Relaxed crystal structures

LaBN2 (R-3m), relaxed in r2SCAN:
{"group": "R-3m", "cell": {"a": 3.937, "c": 15.018}, "sites": [["La", "3a", 0, 0, 0], ["B", "3b", 0, 0, 0.5], ["N", "6c", 0, 0, 0.4109]]}
